Relaxed structures from a DFT study of these cases:
- the reaction Cu* + Htfac(g) → Cu(tfac)* + H* (on O) (tfac = trifluoroacetylacetonate) at a top Cu atom (originally bonded to 1 O) on bare Cu2O(111)
- the reaction Cu(tfac)* + H* (on O) → Cu vacancy holding 1 H + Cu(tfac)(g) (tfac = trifluoroacetylacetonate) at a top Cu atom (originally bonded to 1 O) on bare Cu2O(111)
- the reaction Cu* + Htfac(g) → Cu vacancy holding 1 H + Cu(tfac)(g) (tfac = trifluoroacetylacetonate) at a top Cu atom (originally bonded to 1 O) on bare Cu2O(111)
- the vacancy left by removing a top Cu atom (originally bonded to 1 O) and putting 1 H in its place on bare Cu2O(111)
- the etch reaction 1/2 Cu2O(s) + Htfac(g) → Cu(tfac)(g) + 0.5 H2O(g) (tfac = trifluoroacetylacetonate) of bulk Cu2O (Pn-3m)
- a top Cu atom (originally bonded to 1 O) carrying 1 tfac (the surface has 1 H on its O atoms; tfac = trifluoroacetylacetonate) on bare Cu2O(111)

They can include metastable forms and reference structures, such as a clean host or a free molecule. Learned potentials proposed many of the starting structures, and made any amorphous part.

A slab (C5Cu64F3H5O34), relaxed in r2SCAN+rVV10 with the first 48 atoms held:
111
Lattice="11.9648 0 0 -5.9824 10.3618 0 0 0 27.5" pbc="T T F"
O 3.5 1.739 6
O 9.482 1.739 6
O 0.509 6.92 6
O 6.491 6.92 6
Cu -1.04 2.603 6.627
Cu 4.942 2.603 6.627
Cu -4.031 7.784 6.627
Cu 1.951 7.784 6.627
Cu 3.378 0.077 6.687
Cu 9.361 0.077 6.687
Cu 2.124 2.662 6.716
Cu 8.107 2.662 6.716
Cu 0.387 5.258 6.687
Cu 6.369 5.258 6.687
Cu -0.867 7.843 6.716
Cu 5.116 7.843 6.716
O 0.505 3.472 7.111
O 6.487 3.472 7.111
O -2.486 8.653 7.111
O 3.496 8.653 7.111
Cu -2.011 4.684 7.224
Cu 3.971 4.684 7.224
Cu -5.002 9.865 7.224
Cu 0.98 9.865 7.224
O -0.15 0.395 8.472
O 5.833 0.395 8.472
O -3.141 5.576 8.472
O 2.841 5.576 8.472
Cu 0.05 3.676 8.914
Cu 6.032 3.676 8.914
Cu -2.941 8.857 8.914
Cu 3.041 8.857 8.914
Cu 1.334 1.229 9.211
Cu 4.325 1.218 9.158
Cu 7.316 1.229 9.211
Cu 10.307 1.218 9.158
Cu -1.658 6.41 9.211
Cu 1.334 6.399 9.158
Cu 4.325 6.41 9.211
Cu 7.316 6.399 9.158
Cu 2.772 3.872 9.252
Cu 8.754 3.872 9.252
Cu -0.219 9.053 9.252
Cu 5.763 9.053 9.252
O 2.842 2.11 9.836
O 8.824 2.11 9.836
O -0.149 7.291 9.836
O 5.833 7.291 9.836
O 5.604 4.011 10.696
O -3.244 8.988 10.749
O 2.644 9.003 10.728
O -0.186 3.819 10.752
Cu 4.243 9.836 11.211
Cu 7.237 4.701 11.26
Cu -1.752 9.959 11.297
Cu -0.187 2.085 11.386
Cu 5.621 2.3 11.402
Cu -1.694 4.648 11.421
Cu -3.182 7.242 11.375
Cu 1.198 9.973 11.37
Cu 4.131 4.831 11.491
Cu 2.618 7.333 11.533
Cu -4.735 9.843 11.458
Cu 8.475 2.197 11.645
Cu 1.254 4.697 11.558
Cu 2.806 2.017 11.667
Cu -0.283 7.189 11.666
Cu 5.58 7.489 11.655
O 11.689 0.366 12.029
O 5.702 0.552 11.973
O 8.763 5.499 12.021
O 2.669 5.652 12.304
Cu 10.347 0.599 13.347
O 8.052 2.417 13.448
Cu 7.516 5.971 13.367
O 5.224 7.856 13.44
O 2.774 1.911 13.505
Cu 1.143 2.844 13.549
O -0.44 7.061 13.505
Cu -0.748 10.076 13.607
Cu -0.36 5.219 13.655
Cu 4.071 3.182 13.84
Cu 2.771 0.111 13.874
Cu 9.751 2.921 13.861
Cu 6.673 3.56 13.88
Cu -1.975 7.991 13.927
Cu 6.957 8.312 13.864
Cu 3.634 8.691 13.948
Cu 8.058 0.656 14.004
Cu 5.256 6.079 13.995
Cu 0.863 8.276 13.97
Cu 2.236 5.186 14.09
O -0.522 3.448 14.373
O 5.228 4.371 14.574
O -3.434 8.821 14.569
O 2.106 9.362 14.687
O 3.328 6.646 15.227
H -0.327 3.523 15.322
O 1.547 4.49 15.728
C 3.329 6.765 16.49
H 5.19 7.777 16.655
H 3.769 8.813 16.76
C 1.753 4.918 16.91
C 4.182 7.848 17.073
C 2.557 5.949 17.347
F -0.281 3.863 17.493
C 0.981 4.089 17.939
F 1.553 2.886 18.103
H 4.231 7.812 18.159
H 2.596 6.142 18.408
F 0.884 4.665 19.139

A slab (C5Cu64F3H5O34), relaxed in r2SCAN+rVV10 with the first 48 atoms held:
111
Lattice="11.9648 0 0 -5.9824 10.3618 0 0 0 27.5" pbc="T T F"
O 3.5 1.739 6
O 9.482 1.739 6
O 0.509 6.92 6
O 6.491 6.92 6
Cu -1.04 2.603 6.627
Cu 4.942 2.603 6.627
Cu -4.031 7.784 6.627
Cu 1.951 7.784 6.627
Cu 3.378 0.077 6.687
Cu 9.361 0.077 6.687
Cu 2.124 2.662 6.716
Cu 8.107 2.662 6.716
Cu 0.387 5.258 6.687
Cu 6.369 5.258 6.687
Cu -0.867 7.843 6.716
Cu 5.116 7.843 6.716
O 0.505 3.472 7.111
O 6.487 3.472 7.111
O -2.486 8.653 7.111
O 3.496 8.653 7.111
Cu -2.011 4.684 7.224
Cu 3.971 4.684 7.224
Cu -5.002 9.865 7.224
Cu 0.98 9.865 7.224
O -0.15 0.395 8.472
O 5.833 0.395 8.472
O -3.141 5.576 8.472
O 2.841 5.576 8.472
Cu 0.05 3.676 8.914
Cu 6.032 3.676 8.914
Cu -2.941 8.857 8.914
Cu 3.041 8.857 8.914
Cu 1.334 1.229 9.211
Cu 4.325 1.218 9.158
Cu 7.316 1.229 9.211
Cu 10.307 1.218 9.158
Cu -1.658 6.41 9.211
Cu 1.334 6.399 9.158
Cu 4.325 6.41 9.211
Cu 7.316 6.399 9.158
Cu 2.772 3.872 9.252
Cu 8.754 3.872 9.252
Cu -0.219 9.053 9.252
Cu 5.763 9.053 9.252
O 2.842 2.11 9.836
O 8.824 2.11 9.836
O -0.149 7.291 9.836
O 5.833 7.291 9.836
O -0.208 3.77 10.749
O 5.606 4.032 10.698
O 2.655 8.987 10.734
O -3.209 8.997 10.752
Cu 4.247 9.822 11.226
Cu 7.23 4.724 11.28
Cu -1.725 9.973 11.312
Cu -0.173 2.045 11.405
Cu 5.636 2.322 11.411
Cu -1.688 4.633 11.422
Cu -3.159 7.251 11.373
Cu 1.218 9.973 11.369
Cu 1.212 4.655 11.547
Cu 4.114 4.823 11.498
Cu 2.631 7.301 11.513
Cu -4.705 9.836 11.457
Cu 8.484 2.193 11.642
Cu 2.837 2.048 11.669
Cu -0.269 7.184 11.664
Cu 5.588 7.486 11.657
O 11.708 0.323 12.037
O 5.733 0.569 11.973
O 8.779 5.504 12.004
O 2.61 5.611 12.277
Cu 10.409 0.573 13.384
Cu 7.635 5.985 13.427
O 2.855 1.952 13.505
O 8.103 2.396 13.451
O -0.388 7.061 13.505
O 5.286 7.851 13.456
Cu 1.186 2.768 13.612
Cu -0.64 10.049 13.601
Cu -0.361 5.239 13.691
Cu 9.812 2.915 13.808
Cu 4.18 3.2 13.819
Cu 2.854 0.144 13.859
Cu 6.759 3.576 13.892
Cu -1.92 7.997 13.927
Cu 7.021 8.316 13.869
Cu 8.112 0.637 14.008
Cu 5.344 6.073 13.983
Cu 0.958 8.227 13.986
Cu 3.692 8.664 13.987
Cu 2.716 5.997 14.117
O -0.461 3.463 14.335
O 5.316 4.385 14.599
O -3.369 8.853 14.553
O 2.166 9.353 14.71
H -0.314 3.472 15.295
O 1.866 4.487 15.397
O 3.479 6.803 15.678
C 2.209 4.379 16.609
F 2.137 2.013 16.689
C 3.617 6.38 16.866
F 0.289 3.072 17.099
C 1.647 3.116 17.273
H 5.536 7.128 17.343
C 3.009 5.215 17.37
C 4.518 7.194 17.74
H 4.221 8.243 17.684
H 3.196 4.947 18.398
F 1.868 3.024 18.584
H 4.517 6.86 18.775

A slab (C5Cu64F3H5O34), relaxed in r2SCAN+rVV10 with the first 48 atoms held:
111
Lattice="11.9648 0 0 -5.9824 10.3618 0 0 0 27.5" pbc="T T F"
O 3.5 1.739 6
O 9.482 1.739 6
O 0.509 6.92 6
O 6.491 6.92 6
Cu -1.04 2.603 6.627
Cu 4.942 2.603 6.627
Cu -4.031 7.784 6.627
Cu 1.951 7.784 6.627
Cu 3.378 0.077 6.687
Cu 9.361 0.077 6.687
Cu 2.124 2.662 6.716
Cu 8.107 2.662 6.716
Cu 0.387 5.258 6.687
Cu 6.369 5.258 6.687
Cu -0.867 7.843 6.716
Cu 5.116 7.843 6.716
O 0.505 3.472 7.111
O 6.487 3.472 7.111
O -2.486 8.653 7.111
O 3.496 8.653 7.111
Cu -2.011 4.684 7.224
Cu 3.971 4.684 7.224
Cu -5.002 9.865 7.224
Cu 0.98 9.865 7.224
O -0.15 0.395 8.472
O 5.833 0.395 8.472
O -3.141 5.576 8.472
O 2.841 5.576 8.472
Cu 0.05 3.676 8.914
Cu 6.032 3.676 8.914
Cu -2.941 8.857 8.914
Cu 3.041 8.857 8.914
Cu 1.334 1.229 9.211
Cu 4.325 1.218 9.158
Cu 7.316 1.229 9.211
Cu 10.307 1.218 9.158
Cu -1.658 6.41 9.211
Cu 1.334 6.399 9.158
Cu 4.325 6.41 9.211
Cu 7.316 6.399 9.158
Cu 2.772 3.872 9.252
Cu 8.754 3.872 9.252
Cu -0.219 9.053 9.252
Cu 5.763 9.053 9.252
O 2.842 2.11 9.836
O 8.824 2.11 9.836
O -0.149 7.291 9.836
O 5.833 7.291 9.836
O 5.593 4.011 10.697
O 2.648 8.976 10.732
O -0.169 3.827 10.753
O -3.243 8.989 10.75
Cu 4.236 9.833 11.211
Cu 7.229 4.698 11.258
Cu -1.748 9.955 11.3
Cu -0.185 2.087 11.376
Cu 5.631 2.297 11.396
Cu -1.689 4.647 11.407
Cu -3.185 7.242 11.375
Cu 1.209 9.957 11.371
Cu 4.13 4.83 11.519
Cu -4.74 9.841 11.452
Cu 8.477 2.185 11.646
Cu 1.272 4.703 11.565
Cu 2.622 7.315 11.565
Cu 2.832 2.018 11.666
Cu -0.275 7.201 11.665
Cu 5.569 7.472 11.65
O 11.685 0.368 12.02
O 5.715 0.547 11.964
O 8.763 5.492 12.006
O 2.674 5.641 12.363
Cu 10.37 0.562 13.368
Cu 7.543 5.947 13.383
O 5.223 7.817 13.437
O 2.805 1.912 13.504
O 8.074 2.385 13.455
Cu 1.174 2.837 13.514
O -0.434 7.072 13.503
Cu -0.362 5.227 13.613
Cu -0.718 10.076 13.605
Cu 2.789 0.109 13.861
Cu 9.775 2.896 13.854
Cu 4.092 3.183 13.864
Cu 6.701 3.534 13.893
Cu -1.972 7.999 13.915
Cu 6.957 8.289 13.855
Cu 8.079 0.625 14.022
Cu 5.277 6.046 14
Cu 0.882 8.267 13.984
Cu 3.649 8.664 13.972
Cu 2.208 5.19 14.155
O -0.492 3.448 14.323
O 5.264 4.349 14.604
O -3.437 8.82 14.55
O 2.129 9.336 14.714
H -0.221 3.57 15.25
O 3.354 6.621 15.317
O 1.432 4.525 15.787
F 5.056 8.269 16.43
C 3.327 6.626 16.577
C 1.681 4.831 17.004
C 4.206 7.679 17.282
C 2.58 5.814 17.424
F 3.45 8.641 17.835
H 1.109 2.981 17.881
H -0.161 4.201 17.864
C 0.91 4.046 18.023
F 4.938 7.129 18.267
H 2.695 5.965 18.488
H 1.157 4.327 19.044

A slab (C5Cu64F3H5O34), relaxed in r2SCAN+rVV10 with the first 48 atoms held:
111
Lattice="11.9648 0 0 -5.9824 10.3618 0 0 0 27.5" pbc="T T F"
O 3.5 1.739 6
O 9.482 1.739 6
O 0.509 6.92 6
O 6.491 6.92 6
Cu -1.04 2.603 6.627
Cu 4.942 2.603 6.627
Cu -4.031 7.784 6.627
Cu 1.951 7.784 6.627
Cu 3.378 0.077 6.687
Cu 9.361 0.077 6.687
Cu 2.124 2.662 6.716
Cu 8.107 2.662 6.716
Cu 0.387 5.258 6.687
Cu 6.369 5.258 6.687
Cu -0.867 7.843 6.716
Cu 5.116 7.843 6.716
O 0.505 3.472 7.111
O 6.487 3.472 7.111
O -2.486 8.653 7.111
O 3.496 8.653 7.111
Cu -2.011 4.684 7.224
Cu 3.971 4.684 7.224
Cu -5.002 9.865 7.224
Cu 0.98 9.865 7.224
O -0.15 0.395 8.472
O 5.833 0.395 8.472
O -3.141 5.576 8.472
O 2.841 5.576 8.472
Cu 0.05 3.676 8.914
Cu 6.032 3.676 8.914
Cu -2.941 8.857 8.914
Cu 3.041 8.857 8.914
Cu 1.334 1.229 9.211
Cu 4.325 1.218 9.158
Cu 7.316 1.229 9.211
Cu 10.307 1.218 9.158
Cu -1.658 6.41 9.211
Cu 1.334 6.399 9.158
Cu 4.325 6.41 9.211
Cu 7.316 6.399 9.158
Cu 2.772 3.872 9.252
Cu 8.754 3.872 9.252
Cu -0.219 9.053 9.252
Cu 5.763 9.053 9.252
O 2.842 2.11 9.836
O 8.824 2.11 9.836
O -0.149 7.291 9.836
O 5.833 7.291 9.836
O 5.562 3.975 10.696
O 2.606 9.045 10.724
O -0.17 3.78 10.757
O -3.145 8.979 10.757
Cu 7.187 4.705 11.246
Cu -0.125 2.019 11.34
Cu 4.18 9.833 11.311
Cu -1.675 9.999 11.279
Cu -1.676 4.624 11.428
Cu -3.151 7.228 11.365
Cu -4.665 9.784 11.424
Cu 1.183 10.003 11.41
Cu 5.588 2.296 11.487
Cu 1.248 4.717 11.518
Cu 4.096 4.835 11.476
Cu 2.587 7.383 11.54
Cu 8.529 2.321 11.632
Cu 2.726 1.962 11.663
Cu -0.318 7.097 11.659
Cu 5.636 7.432 11.661
O 11.727 0.254 11.935
O 8.746 5.477 11.963
O 5.737 0.562 12.121
O 2.64 5.695 12.271
Cu 10.75 0.859 13.431
O 8.188 2.586 13.433
Cu 7.609 5.914 13.409
O 2.632 1.8 13.495
O -0.474 6.938 13.501
O 5.318 7.745 13.46
Cu -0.91 9.948 13.595
Cu 3.78 8.746 13.727
Cu 8.28 0.799 13.827
Cu 0.972 2.58 13.833
Cu 4.001 3.046 13.753
Cu 6.678 3.557 13.846
Cu -0.354 5.119 13.825
Cu 0.843 8.179 13.819
Cu 9.893 3.015 13.93
Cu 5.28 5.953 13.936
Cu 7.022 8.218 13.947
Cu 2.684 0.028 13.958
Cu -1.99 7.86 14.003
Cu 2.357 5.149 14.053
O -0.461 3.448 14.529
O 5.154 4.247 14.498
O 2.125 9.408 14.458
O -3.393 8.743 14.695
O 3.044 6.855 15.29
H 2.226 9.319 15.419
O 2.192 4.127 15.636
C 3.283 6.682 16.523
F 4.916 8.409 16.571
C 2.587 4.329 16.818
F 2.892 8.94 17.15
C 3.833 7.939 17.21
H 2.902 2.285 17.297
C 3.116 5.55 17.297
C 2.45 3.167 17.754
H 1.388 2.947 17.883
H 3.405 5.598 18.336
F 4.144 7.792 18.496
H 2.899 3.354 18.727
